Relaxed structures from a DFT study of a vacancy of O at the 180° domain wall on (100) in tetragonal BaTiO3

They can include metastable forms and reference structures, such as a clean host or a free molecule. Learned potentials proposed many of the starting structures, and made any amorphous part.

The defect with the wall at one place (Ba36O107Ti36, charge +2), relaxed in r2SCAN+rVV10:
179
Lattice="8.3186 0 0 0 7.8106 0 -0.0004 0 35.1627" pbc="T T T"
Ba 4.158 0.02 0.011
Ba 8.317 0.02 0.011
Ba 4.158 3.924 0.011
Ba 8.317 3.924 0.011
O 2.126 0.019 1.951
O 6.285 0.019 1.951
O 0.116 1.972 1.961
Ti 1.943 1.972 1.967
O 4.275 1.972 1.961
Ti 6.102 1.972 1.968
O 2.126 3.925 1.951
O 6.285 3.924 1.951
O 0.116 5.877 1.961
Ti 1.943 5.877 1.969
O 4.275 5.877 1.961
Ti 6.102 5.878 1.969
Ba 4.096 0.02 3.911
Ba 8.256 0.02 3.911
O 2.121 1.972 3.912
O 6.28 1.972 3.911
Ba 4.096 3.924 3.911
Ba 8.256 3.924 3.911
O 2.121 5.877 3.912
O 6.281 5.877 3.911
O 2.118 0.019 5.868
O 6.278 0.019 5.867
O 0.115 1.972 5.864
Ti 1.936 1.972 5.855
O 4.275 1.972 5.864
Ti 6.096 1.972 5.856
O 2.118 3.925 5.868
O 6.278 3.925 5.867
O 0.115 5.877 5.864
Ti 1.936 5.877 5.854
O 4.274 5.877 5.864
Ti 6.096 5.877 5.855
Ba 4.097 0.02 7.809
Ba 8.257 0.02 7.809
O 2.121 1.972 7.824
O 6.282 1.972 7.824
Ba 4.097 3.924 7.809
Ba 8.257 3.924 7.809
O 2.122 5.877 7.825
O 6.281 5.877 7.824
Ti 1.945 1.972 9.745
Ti 6.104 1.973 9.744
Ti 1.945 5.877 9.741
Ti 6.105 5.878 9.742
O 2.129 0.019 9.785
O 6.288 0.018 9.785
O 0.117 1.972 9.769
O 4.277 1.972 9.767
O 2.129 3.925 9.785
O 6.288 3.924 9.785
O 0.118 5.877 9.768
O 4.277 5.877 9.769
Ba 0.001 0.021 11.711
Ba 4.161 0.021 11.711
O 2.077 1.972 11.742
O 6.231 1.972 11.742
Ba 0.001 3.924 11.711
Ba 4.16 3.923 11.711
O 2.076 5.877 11.744
O 6.237 5.877 11.744
Ti 2.204 1.972 13.647
Ti 6.359 1.973 13.645
Ti 2.205 5.877 13.637
Ti 6.361 5.878 13.64
O 2.023 0.017 13.7
O 6.18 0.017 13.701
O 4.033 1.972 13.694
O 8.189 1.972 13.685
O 2.023 3.927 13.7
O 6.18 3.925 13.701
O 4.035 5.877 13.688
O 8.192 5.877 13.694
Ba 0.039 0.023 15.606
Ba 4.196 0.014 15.617
Ba 0.039 3.922 15.606
Ba 4.196 3.93 15.617
O 2.007 1.972 15.657
O 6.179 1.972 15.663
O 2.034 5.877 15.677
O 6.173 5.877 15.674
Ti 2.175 1.972 17.548
Ti 6.341 1.972 17.549
Ti 2.169 5.877 17.55
Ti 6.37 5.878 17.547
O 2.009 0.018 17.621
O 6.169 0.015 17.622
O 4.017 1.972 17.582
O 8.179 1.972 17.604
O 2.009 3.925 17.62
O 6.169 3.929 17.622
O 8.194 5.877 17.58
O 4.003 5.877 17.664
Ba 0.01 0.051 19.496
Ba 4.169 0.075 19.481
Ba 0.009 3.893 19.496
Ba 4.169 3.869 19.481
O 2.006 1.971 19.557
O 6.15 1.973 19.567
O 1.899 5.876 19.635
O 6.308 5.878 19.628
Ti 2.16 1.974 21.493
O 3.99 1.972 21.493
Ti 6.372 1.969 21.493
O 8.189 1.972 21.493
O 1.96 3.966 21.493
O 6.255 3.969 21.493
Ti 2.269 5.878 21.493
O 4.121 5.877 21.493
Ti 5.976 5.875 21.493
O 1.96 7.787 21.493
O 6.256 7.788 21.493
O 2.005 1.971 23.429
O 6.148 1.973 23.419
O 1.896 5.877 23.351
O 6.305 5.878 23.357
Ba 0.008 0.051 23.49
Ba 4.167 0.075 23.505
Ba 0.007 3.892 23.49
Ba 4.166 3.869 23.505
O 3.999 5.877 25.322
O 2.005 0.018 25.365
O 6.165 0.015 25.363
Ti 2.171 1.972 25.438
O 4.013 1.972 25.404
Ti 6.337 1.972 25.438
O 8.175 1.972 25.383
O 2.005 3.926 25.365
O 6.165 3.93 25.363
Ti 2.165 5.877 25.436
Ti 6.366 5.877 25.44
O 8.19 5.877 25.406
O 2.001 1.972 27.329
O 6.172 1.972 27.322
O 2.027 5.877 27.309
O 6.167 5.877 27.311
Ba 0.034 0.022 27.38
Ba 4.191 0.014 27.368
Ba 0.033 3.921 27.38
Ba 4.191 3.93 27.368
O 2.02 0.017 29.281
O 6.176 0.018 29.28
Ti 2.201 1.972 29.338
O 4.025 1.972 29.294
Ti 6.355 1.972 29.341
O 8.18 1.972 29.304
O 2.019 3.927 29.282
O 6.176 3.926 29.28
Ti 2.202 5.877 29.348
O 4.026 5.877 29.301
Ti 6.357 5.877 29.346
O 8.183 5.877 29.294
O 2.024 1.972 31.24
O 6.178 1.972 31.24
O 2.023 5.877 31.238
O 6.184 5.877 31.238
Ba 0.046 0.02 31.273
Ba 4.205 0.02 31.273
Ba 0.046 3.924 31.273
Ba 4.205 3.924 31.273
O 2.024 0.019 33.202
O 6.183 0.018 33.202
Ti 2.206 1.971 33.234
O 4.033 1.972 33.207
Ti 6.364 1.973 33.236
O 8.192 1.972 33.206
O 2.024 3.925 33.202
O 6.183 3.925 33.202
Ti 2.206 5.877 33.239
O 4.033 5.877 33.206
Ti 6.366 5.878 33.239
O 8.193 5.877 33.206
O 2.074 1.972 35.158
O 6.234 1.972 35.158
O 2.075 5.877 35.158
O 6.234 5.877 35.158

The defect with the wall at one place (Ba36O107Ti36, charge +2), relaxed in r2SCAN+rVV10:
179
Lattice="8.3186 0 0 0 7.8106 0 -0.0004 0 35.1627" pbc="T T T"
O 2.058 1.971 0.019
O 6.213 1.971 0.02
O 2.052 5.877 0.021
O 6.214 5.876 0.021
Ti 1.93 1.972 1.921
Ti 6.085 1.972 1.924
Ti 1.928 5.877 1.916
Ti 6.084 5.877 1.913
O 2.109 0.017 1.979
O 6.266 0.016 1.978
O 0.101 1.971 1.962
O 4.256 1.971 1.971
O 2.109 3.925 1.979
O 6.266 3.926 1.978
O 0.097 5.877 1.971
O 4.255 5.877 1.964
Ba 4.092 0.014 3.894
Ba 8.25 0.022 3.883
O 2.11 1.971 3.94
O 6.282 1.971 3.934
Ba 4.092 3.929 3.894
Ba 8.25 3.921 3.883
O 2.116 5.877 3.951
O 6.255 5.877 3.954
Ti 1.948 1.971 5.825
Ti 6.114 1.971 5.825
Ti 1.919 5.877 5.823
Ti 6.119 5.876 5.826
O 2.12 0.013 5.9
O 6.28 0.018 5.899
O 0.11 1.971 5.88
O 4.271 1.972 5.859
O 2.12 3.929 5.9
O 6.28 3.926 5.899
O 0.096 5.877 5.857
O 4.285 5.877 5.942
Ba 4.119 0.075 7.757
Ba 8.279 0.05 7.772
O 2.138 1.971 7.844
O 6.282 1.971 7.833
Ba 4.119 3.868 7.757
Ba 8.279 3.892 7.772
O 1.982 5.876 7.906
O 6.391 5.876 7.913
O 0.099 1.971 9.77
Ti 1.917 1.973 9.769
O 4.299 1.971 9.77
Ti 6.129 1.973 9.769
O 2.033 3.967 9.77
O 6.329 3.965 9.77
Ti 2.312 5.878 9.769
O 4.168 5.877 9.77
Ti 6.019 5.878 9.769
O 2.034 7.785 9.77
O 6.329 7.787 9.77
O 1.984 5.876 11.635
O 6.393 5.876 11.628
O 2.14 1.971 11.696
O 6.284 1.971 11.706
Ba 4.122 0.076 11.781
Ba 8.281 0.051 11.766
Ba 4.122 3.868 11.781
Ba 8.281 3.893 11.766
O 2.124 0.013 13.639
O 6.284 0.017 13.641
O 2.124 3.928 13.64
O 6.284 3.925 13.641
O 4.29 5.877 13.598
O 0.114 1.971 13.658
Ti 1.952 1.972 13.713
O 4.275 1.971 13.68
Ti 6.118 1.972 13.713
O 0.1 5.877 13.682
Ti 1.923 5.878 13.714
Ti 6.123 5.878 13.711
Ba 4.098 0.014 15.644
O 2.117 1.971 15.598
O 6.288 1.971 15.605
Ba 4.098 3.929 15.644
O 2.123 5.876 15.588
O 6.262 5.876 15.585
Ba 8.255 0.022 15.655
Ba 8.255 3.921 15.655
O 2.113 0.017 17.556
O 6.27 0.016 17.557
O 0.11 1.972 17.579
Ti 1.934 1.972 17.616
O 4.265 1.971 17.569
Ti 6.088 1.972 17.613
O 2.113 3.925 17.556
O 6.27 3.926 17.557
O 0.106 5.877 17.569
Ti 1.932 5.877 17.619
O 4.263 5.877 17.576
Ti 6.087 5.877 17.622
Ba 4.084 0.02 19.548
Ba 8.243 0.02 19.548
O 2.111 1.971 19.516
O 6.265 1.971 19.516
Ba 4.084 3.923 19.548
Ba 8.243 3.923 19.548
O 2.106 5.877 19.514
O 6.267 5.877 19.514
O 2.107 0.018 21.478
O 6.266 0.018 21.478
O 0.098 1.971 21.481
Ti 1.925 1.972 21.51
O 4.256 1.972 21.483
Ti 6.084 1.972 21.509
O 2.107 3.924 21.478
O 6.266 3.924 21.478
O 0.097 5.877 21.482
Ti 1.924 5.877 21.512
O 4.256 5.877 21.482
Ti 6.084 5.877 21.513
Ba 4.132 0.02 23.449
Ba 8.292 0.02 23.449
O 2.056 1.971 23.434
O 6.215 1.971 23.434
Ba 4.132 3.924 23.449
Ba 8.292 3.924 23.449
O 2.055 5.877 23.434
O 6.215 5.877 23.434
O 2.005 0.018 25.39
O 6.164 0.018 25.39
Ti 2.188 1.972 25.406
O 4.015 1.971 25.399
Ti 6.347 1.972 25.405
O 8.174 1.971 25.4
O 2.005 3.924 25.39
O 6.164 3.924 25.39
Ti 2.188 5.878 25.406
O 4.015 5.877 25.4
Ti 6.347 5.878 25.407
O 8.174 5.877 25.399
Ba 0.034 0.019 27.349
Ba 4.194 0.02 27.349
Ba 0.034 3.924 27.349
Ba 4.194 3.924 27.349
O 2.01 1.971 27.35
O 6.169 1.971 27.35
O 2.009 5.876 27.35
O 6.169 5.877 27.35
O 2.012 0.018 29.307
O 6.171 0.018 29.307
Ti 2.194 1.972 29.293
O 4.015 1.971 29.303
Ti 6.354 1.972 29.294
O 8.175 1.971 29.303
O 2.012 3.924 29.307
O 6.171 3.924 29.307
Ti 2.194 5.877 29.292
O 4.015 5.877 29.303
Ti 6.354 5.877 29.292
O 8.175 5.877 29.303
Ba 0.033 0.02 31.248
Ba 4.192 0.019 31.247
Ba 0.033 3.924 31.248
Ba 4.192 3.924 31.247
O 2.008 1.971 31.264
O 6.168 1.971 31.264
O 2.008 5.877 31.264
O 6.167 5.877 31.264
O 2.001 0.019 33.225
O 6.16 0.018 33.225
Ti 2.185 1.971 33.182
O 4.013 1.971 33.206
Ti 6.344 1.972 33.184
O 8.171 1.971 33.208
O 2.001 3.924 33.225
O 6.16 3.924 33.225
Ti 2.184 5.876 33.18
O 4.012 5.877 33.208
Ti 6.344 5.877 33.179
O 8.171 5.877 33.207
Ba 4.128 0.02 35.149
Ba 8.288 0.02 35.15
Ba 4.128 3.923 35.149
Ba 8.288 3.923 35.15

The defect with the wall at one place (Ba36O107Ti36, charge +2), relaxed in r2SCAN+rVV10:
179
Lattice="8.3186 0 0 0 7.8106 0 -0.0004 0 35.1627" pbc="T T T"
Ba 4.149 0.02 0.001
Ba 8.308 0.02 0.001
O 2.069 1.972 0.002
O 6.228 1.972 0.002
Ba 4.149 3.924 0.001
Ba 8.308 3.924 0.001
O 2.069 5.877 0.002
O 6.229 5.877 0.002
Ti 1.936 1.972 1.948
Ti 6.095 1.972 1.947
Ti 1.935 5.877 1.946
Ti 6.095 5.877 1.946
O 2.118 0.019 1.958
O 6.277 0.019 1.958
O 0.109 1.972 1.96
O 4.268 1.972 1.96
O 2.118 3.925 1.958
O 6.277 3.925 1.958
O 0.109 5.877 1.96
O 4.268 5.877 1.96
Ba 4.091 0.02 3.901
Ba 8.25 0.02 3.901
O 2.115 1.972 3.919
O 6.275 1.972 3.919
Ba 4.091 3.924 3.901
Ba 8.25 3.924 3.901
O 2.115 5.877 3.919
O 6.274 5.877 3.919
Ti 1.933 1.972 5.838
Ti 6.092 1.972 5.837
Ti 1.932 5.877 5.833
Ti 6.092 5.877 5.834
O 2.114 0.019 5.876
O 6.274 0.019 5.877
O 0.11 1.972 5.865
O 4.27 1.972 5.863
O 2.114 3.925 5.876
O 6.274 3.925 5.877
O 0.11 5.877 5.864
O 4.27 5.877 5.865
Ba 4.095 0.021 7.801
Ba 8.254 0.02 7.801
O 2.121 1.972 7.833
O 6.274 1.972 7.835
Ba 4.095 3.924 7.801
Ba 8.254 3.924 7.801
O 2.117 5.877 7.837
O 6.278 5.877 7.837
Ti 1.946 1.972 9.732
Ti 6.101 1.972 9.733
Ti 1.948 5.877 9.725
Ti 6.103 5.878 9.727
O 2.129 0.017 9.798
O 6.286 0.018 9.798
O 0.115 1.972 9.767
O 4.272 1.972 9.777
O 2.129 3.926 9.798
O 6.286 3.925 9.798
O 0.118 5.877 9.779
O 4.274 5.877 9.772
Ba 0 0.023 11.698
Ba 4.157 0.015 11.709
Ba 0 3.921 11.698
Ba 4.157 3.929 11.709
O 2.064 1.972 11.751
O 6.235 1.972 11.755
O 2.086 5.877 11.77
O 6.226 5.877 11.766
Ti 2.183 1.972 13.642
Ti 6.349 1.972 13.642
Ti 2.177 5.877 13.642
Ti 6.378 5.877 13.64
O 2.018 0.018 13.713
O 6.178 0.014 13.714
O 4.033 1.972 13.679
O 8.193 1.972 13.701
O 2.018 3.925 13.713
O 6.178 3.929 13.714
O 8.208 5.877 13.677
O 4.016 5.877 13.761
Ba 0.021 0.051 15.59
Ba 4.18 0.074 15.575
Ba 0.02 3.893 15.59
Ba 4.179 3.868 15.575
O 2.019 1.972 15.652
O 6.163 1.972 15.662
O 1.91 5.878 15.731
O 6.32 5.878 15.724
Ti 2.169 1.969 17.586
O 3.999 1.971 17.589
Ti 6.381 1.969 17.587
O 8.199 1.972 17.588
O 1.968 3.967 17.589
O 6.264 3.969 17.588
Ti 2.278 5.875 17.587
O 4.13 5.876 17.587
Ti 5.986 5.875 17.587
O 1.969 7.789 17.589
O 6.264 7.787 17.588
O 1.903 5.878 19.446
O 2.012 1.972 19.526
O 6.156 1.972 19.515
O 6.311 5.878 19.453
Ba 0.015 0.051 19.584
Ba 4.174 0.074 19.599
Ba 0.014 3.893 19.584
Ba 4.173 3.868 19.599
O 4.004 5.877 21.416
O 2.01 0.018 21.46
O 6.17 0.014 21.458
Ti 2.176 1.972 21.53
O 4.019 1.972 21.498
Ti 6.342 1.972 21.53
O 8.18 1.972 21.477
O 2.01 3.926 21.46
O 6.17 3.929 21.458
Ti 2.17 5.877 21.529
Ti 6.371 5.877 21.533
O 8.194 5.877 21.501
O 2.004 1.972 23.424
O 6.176 1.972 23.417
O 2.03 5.877 23.403
O 6.169 5.877 23.406
Ba 0.036 0.023 23.473
Ba 4.194 0.014 23.461
Ba 0.036 3.921 23.473
Ba 4.194 3.93 23.461
O 2.021 0.017 25.375
O 6.177 0.018 25.374
Ti 2.202 1.972 25.43
O 4.026 1.972 25.388
Ti 6.356 1.972 25.433
O 8.18 1.972 25.397
O 2.021 3.927 25.375
O 6.177 3.926 25.374
Ti 2.202 5.877 25.44
O 4.027 5.877 25.394
Ti 6.358 5.877 25.438
O 8.184 5.877 25.388
O 2.022 1.972 27.334
O 6.176 1.972 27.335
O 2.021 5.877 27.332
O 6.182 5.877 27.332
Ba 0.045 0.02 27.365
Ba 4.204 0.02 27.365
Ba 0.045 3.924 27.365
Ba 4.204 3.924 27.365
O 2.025 0.019 29.292
O 6.184 0.019 29.292
Ti 2.207 1.972 29.325
O 4.029 1.972 29.303
Ti 6.365 1.972 29.327
O 8.187 1.972 29.301
O 2.025 3.925 29.292
O 6.184 3.925 29.292
Ti 2.207 5.877 29.33
O 4.029 5.877 29.302
Ti 6.367 5.877 29.329
O 8.188 5.877 29.302
O 2.023 1.972 31.249
O 6.183 1.972 31.249
O 2.024 5.877 31.248
O 6.183 5.877 31.248
Ba 0.048 0.02 31.264
Ba 4.207 0.02 31.264
Ba 0.048 3.924 31.264
Ba 4.207 3.924 31.264
O 2.019 0.019 33.21
O 6.179 0.019 33.21
Ti 2.202 1.972 33.216
O 4.029 1.972 33.206
Ti 6.362 1.972 33.216
O 8.188 1.972 33.207
O 2.019 3.925 33.21
O 6.179 3.925 33.21
Ti 2.203 5.877 33.217
O 4.029 5.877 33.207
Ti 6.362 5.878 33.217
O 8.188 5.877 33.206

The defect with the wall at one place (Ba36O107Ti36, charge +2), relaxed in r2SCAN+rVV10:
179
Lattice="8.3186 0 0 0 7.8106 0 -0.0004 0 35.1627" pbc="T T T"
Ba 4.146 0.02 0.002
Ba 8.306 0.02 0.002
O 2.067 1.972 0.002
O 6.226 1.972 0.003
Ba 4.146 3.924 0.002
Ba 8.306 3.924 0.002
O 2.066 5.877 0.002
O 6.226 5.877 0.003
Ti 1.931 1.972 1.949
Ti 6.091 1.972 1.948
Ti 1.931 5.877 1.948
Ti 6.091 5.877 1.946
O 2.114 0.019 1.958
O 6.274 0.019 1.959
O 0.105 1.972 1.96
O 4.264 1.972 1.96
O 2.114 3.925 1.958
O 6.274 3.925 1.959
O 0.104 5.877 1.96
O 4.264 5.877 1.96
Ba 4.085 0.02 3.902
Ba 8.244 0.02 3.902
O 2.109 1.972 3.919
O 6.269 1.972 3.92
Ba 4.085 3.924 3.902
Ba 8.244 3.924 3.902
O 2.109 5.877 3.92
O 6.268 5.877 3.921
Ti 1.925 1.972 5.84
Ti 6.084 1.972 5.839
Ti 1.924 5.877 5.836
Ti 6.084 5.877 5.834
O 2.106 0.019 5.877
O 6.266 0.019 5.878
O 0.103 1.972 5.867
O 4.262 1.972 5.865
O 2.106 3.925 5.877
O 6.266 3.925 5.878
O 0.102 5.877 5.866
O 4.262 5.877 5.866
Ba 4.085 0.02 7.802
Ba 8.245 0.02 7.802
O 2.113 1.972 7.834
O 6.267 1.972 7.836
Ba 4.085 3.924 7.802
Ba 8.245 3.924 7.802
O 2.108 5.877 7.837
O 6.269 5.877 7.838
Ti 1.931 1.972 9.734
Ti 6.086 1.972 9.734
Ti 1.931 5.877 9.729
Ti 6.087 5.877 9.726
O 2.111 0.018 9.795
O 6.268 0.017 9.796
O 0.106 1.972 9.771
O 4.263 1.972 9.78
O 2.111 3.926 9.795
O 6.268 3.927 9.796
O 0.105 5.877 9.781
O 4.263 5.877 9.775
Ba 4.093 0.014 11.707
Ba 8.252 0.022 11.695
O 6.278 1.972 11.749
Ba 4.094 3.93 11.707
Ba 8.252 3.922 11.695
O 2.106 1.972 11.75
O 2.122 5.877 11.764
O 6.26 5.877 11.771
Ti 1.939 1.972 13.638
Ti 6.109 1.972 13.634
Ti 1.923 5.877 13.636
Ti 6.125 5.878 13.641
O 2.119 0.015 13.711
O 6.28 0.019 13.717
O 0.095 1.972 13.688
O 4.262 1.972 13.667
O 2.119 3.929 13.712
O 6.281 3.924 13.717
O 0.098 5.877 13.67
O 4.29 5.877 13.758
Ba 4.136 0.078 15.571
Ba 8.3 0.053 15.586
O 2.069 1.972 15.646
Ba 4.136 3.864 15.571
Ba 8.3 3.89 15.586
O 6.21 1.972 15.661
O 1.977 5.878 15.717
O 6.393 5.877 15.732
Ti 2.17 1.969 17.588
O 4.004 1.972 17.591
Ti 6.385 1.97 17.585
O 8.208 1.972 17.589
O 1.967 3.97 17.582
O 6.261 3.964 17.588
Ti 2.288 5.875 17.585
O 4.139 5.877 17.582
Ti 5.995 5.875 17.581
O 1.967 7.786 17.582
O 6.261 7.791 17.588
O 1.918 5.878 19.446
O 6.326 5.877 19.445
O 2.019 1.972 19.522
O 6.164 1.972 19.517
Ba 0.021 0.05 19.582
Ba 4.183 0.074 19.597
Ba 0.021 3.893 19.582
Ba 4.183 3.868 19.597
O 4.013 5.877 21.415
O 2.017 0.018 21.457
O 6.177 0.013 21.456
Ti 2.183 1.972 21.53
O 4.025 1.972 21.497
Ti 6.35 1.972 21.527
O 8.188 1.972 21.476
O 2.017 3.925 21.457
O 6.178 3.93 21.456
Ti 2.179 5.877 21.527
Ti 6.378 5.878 21.531
O 8.202 5.877 21.499
O 2.01 1.972 23.422
O 6.181 1.972 23.416
O 2.037 5.877 23.402
O 6.176 5.877 23.404
Ba 0.042 0.022 23.471
Ba 4.2 0.014 23.46
Ba 0.042 3.922 23.471
Ba 4.2 3.93 23.46
O 2.025 0.017 25.374
O 6.182 0.018 25.373
Ti 2.206 1.972 25.43
O 4.03 1.972 25.387
Ti 6.361 1.972 25.431
O 8.185 1.972 25.396
O 2.025 3.927 25.374
O 6.182 3.926 25.373
Ti 2.207 5.877 25.439
O 4.032 5.877 25.393
Ti 6.363 5.878 25.437
O 8.188 5.877 25.387
O 2.025 1.972 27.333
O 6.179 1.972 27.333
O 2.024 5.877 27.331
O 6.185 5.877 27.331
Ba 0.048 0.02 27.364
Ba 4.208 0.021 27.364
Ba 0.048 3.924 27.364
Ba 4.208 3.924 27.364
O 2.027 0.019 29.291
O 6.186 0.019 29.291
Ti 2.208 1.972 29.325
O 4.03 1.972 29.302
Ti 6.367 1.972 29.326
O 8.189 1.972 29.301
O 2.027 3.925 29.291
O 6.186 3.925 29.291
Ti 2.209 5.877 29.33
O 4.03 5.877 29.301
Ti 6.368 5.877 29.329
O 8.19 5.877 29.302
O 2.023 1.972 31.248
O 6.183 1.972 31.248
O 2.024 5.877 31.248
O 6.183 5.877 31.248
Ba 0.048 0.02 31.264
Ba 4.207 0.02 31.264
Ba 0.048 3.924 31.264
Ba 4.207 3.924 31.264
O 2.018 0.019 33.209
O 6.178 0.019 33.21
Ti 2.201 1.972 33.216
O 4.028 1.972 33.207
Ti 6.361 1.972 33.216
O 8.187 1.972 33.207
O 2.018 3.925 33.209
O 6.178 3.925 33.21
Ti 2.202 5.877 33.218
O 4.028 5.877 33.207
Ti 6.361 5.877 33.217
O 8.187 5.877 33.207

The defect with the wall at one place (Ba36O107Ti36, charge +2), relaxed in r2SCAN+rVV10:
179
Lattice="8.3186 0 0 0 7.8106 0 -0.0004 0 35.1627" pbc="T T T"
Ba 4.144 0.02 0.003
Ba 8.304 0.02 0.003
O 2.065 1.972 0.003
O 6.224 1.972 0.003
Ba 4.144 3.924 0.003
Ba 8.304 3.924 0.003
O 2.064 5.877 0.003
O 6.224 5.877 0.003
Ti 1.929 5.877 1.95
Ti 6.088 5.877 1.949
O 2.112 0.019 1.958
O 6.271 0.019 1.958
O 0.103 1.972 1.961
Ti 1.93 1.972 1.95
O 4.262 1.972 1.961
Ti 6.089 1.972 1.951
O 2.112 3.925 1.958
O 6.271 3.925 1.958
O 0.103 5.877 1.961
O 4.262 5.877 1.961
Ba 4.083 0.02 3.903
Ba 8.242 0.02 3.903
O 2.107 1.972 3.92
O 6.267 1.972 3.919
Ba 4.083 3.924 3.903
Ba 8.242 3.924 3.903
O 2.107 5.877 3.92
O 6.266 5.877 3.92
Ti 1.923 1.972 5.841
Ti 6.082 1.972 5.841
Ti 1.922 5.877 5.837
Ti 6.082 5.877 5.837
O 2.104 0.019 5.877
O 6.263 0.019 5.877
O 0.101 1.972 5.867
O 4.26 1.972 5.865
O 2.104 3.925 5.877
O 6.263 3.925 5.877
O 0.1 5.877 5.866
O 4.26 5.877 5.866
Ba 4.083 0.02 7.803
Ba 8.242 0.02 7.803
O 2.111 1.972 7.834
O 6.265 1.972 7.835
Ba 4.083 3.924 7.803
Ba 8.242 3.924 7.803
O 2.105 5.877 7.837
O 6.266 5.877 7.837
Ti 1.93 1.972 9.735
Ti 6.084 1.972 9.737
Ti 1.928 5.877 9.729
Ti 6.083 5.877 9.728
O 2.108 0.018 9.795
O 6.265 0.017 9.793
O 0.105 1.972 9.771
O 4.26 1.972 9.78
O 2.108 3.926 9.795
O 6.265 3.927 9.793
O 0.102 5.877 9.781
O 4.259 5.877 9.774
Ba 4.091 0.014 11.707
Ba 8.248 0.022 11.696
O 6.28 1.971 11.746
Ba 4.09 3.93 11.707
Ba 8.248 3.922 11.696
O 2.109 1.972 11.752
O 2.114 5.877 11.764
O 6.253 5.877 11.766
Ti 1.941 1.972 13.64
Ti 6.108 1.973 13.637
Ti 1.913 5.878 13.635
Ti 6.112 5.878 13.64
O 2.113 0.013 13.712
O 6.273 0.018 13.71
O 0.103 1.972 13.692
O 4.265 1.972 13.671
O 2.113 3.93 13.712
O 6.273 3.925 13.71
O 0.089 5.877 13.669
O 4.278 5.877 13.752
Ba 8.27 0.05 15.585
Ba 4.108 0.075 15.571
O 6.272 1.971 15.646
Ba 4.108 3.869 15.571
Ba 8.27 3.894 15.585
O 2.126 1.972 15.651
O 1.964 5.877 15.724
O 6.372 5.876 15.722
O 0.082 1.971 17.579
Ti 1.906 1.972 17.582
O 4.287 1.972 17.577
Ti 6.121 1.974 17.579
O 2.03 3.964 17.581
O 6.324 3.968 17.587
Ti 2.296 5.877 17.587
O 4.152 5.877 17.586
Ti 6.003 5.879 17.582
O 2.03 7.791 17.581
O 6.324 7.784 17.587
O 1.898 5.877 19.437
O 2.08 1.972 19.508
O 6.222 1.971 19.522
O 6.313 5.876 19.451
Ba 4.155 0.079 19.597
Ba 8.31 0.053 19.581
Ba 4.155 3.865 19.597
Ba 8.31 3.891 19.581
O 4 5.877 21.41
O 2.01 0.019 21.452
O 6.172 0.014 21.457
Ti 2.181 1.972 21.533
O 4.029 1.972 21.501
Ti 6.352 1.972 21.529
O 8.196 1.972 21.48
O 2.01 3.924 21.452
O 6.172 3.929 21.457
Ti 2.166 5.878 21.527
Ti 6.368 5.878 21.532
O 8.193 5.877 21.498
O 2.013 1.972 23.42
O 6.184 1.972 23.419
O 2.031 5.877 23.398
O 6.169 5.877 23.405
Ba 0.039 0.022 23.472
Ba 4.197 0.015 23.461
Ba 0.039 3.922 23.472
Ba 4.197 3.93 23.461
O 2.022 0.017 25.373
O 6.18 0.017 25.374
Ti 2.204 1.972 25.433
O 4.028 1.972 25.388
Ti 6.359 1.972 25.433
O 8.184 1.972 25.398
O 2.022 3.927 25.373
O 6.18 3.926 25.374
Ti 2.204 5.877 25.442
O 4.028 5.877 25.393
Ti 6.359 5.877 25.438
O 8.185 5.877 25.387
O 2.023 1.972 27.333
O 6.178 1.972 27.335
O 2.022 5.877 27.33
O 6.183 5.877 27.332
Ba 0.046 0.02 27.366
Ba 4.206 0.021 27.366
Ba 0.046 3.924 27.366
Ba 4.206 3.924 27.366
O 2.024 0.019 29.291
O 6.184 0.019 29.292
Ti 2.206 1.972 29.328
O 4.028 1.972 29.304
Ti 6.365 1.972 29.328
O 8.188 1.972 29.302
O 2.024 3.925 29.291
O 6.184 3.925 29.292
Ti 2.206 5.877 29.333
O 4.028 5.877 29.302
Ti 6.366 5.877 29.331
O 8.188 5.877 29.303
O 2.021 1.972 31.248
O 6.181 1.972 31.249
O 2.022 5.877 31.248
O 6.181 5.877 31.248
Ba 0.046 0.02 31.265
Ba 4.206 0.02 31.265
Ba 0.046 3.924 31.265
Ba 4.206 3.924 31.265
O 2.017 0.019 33.21
O 6.176 0.019 33.21
Ti 2.199 1.972 33.219
O 4.026 1.972 33.207
Ti 6.359 1.972 33.219
O 8.186 1.972 33.208
O 2.017 3.925 33.21
O 6.176 3.925 33.21
Ti 2.2 5.877 33.22
O 4.026 5.877 33.208
Ti 6.359 5.878 33.219
O 8.186 5.877 33.208
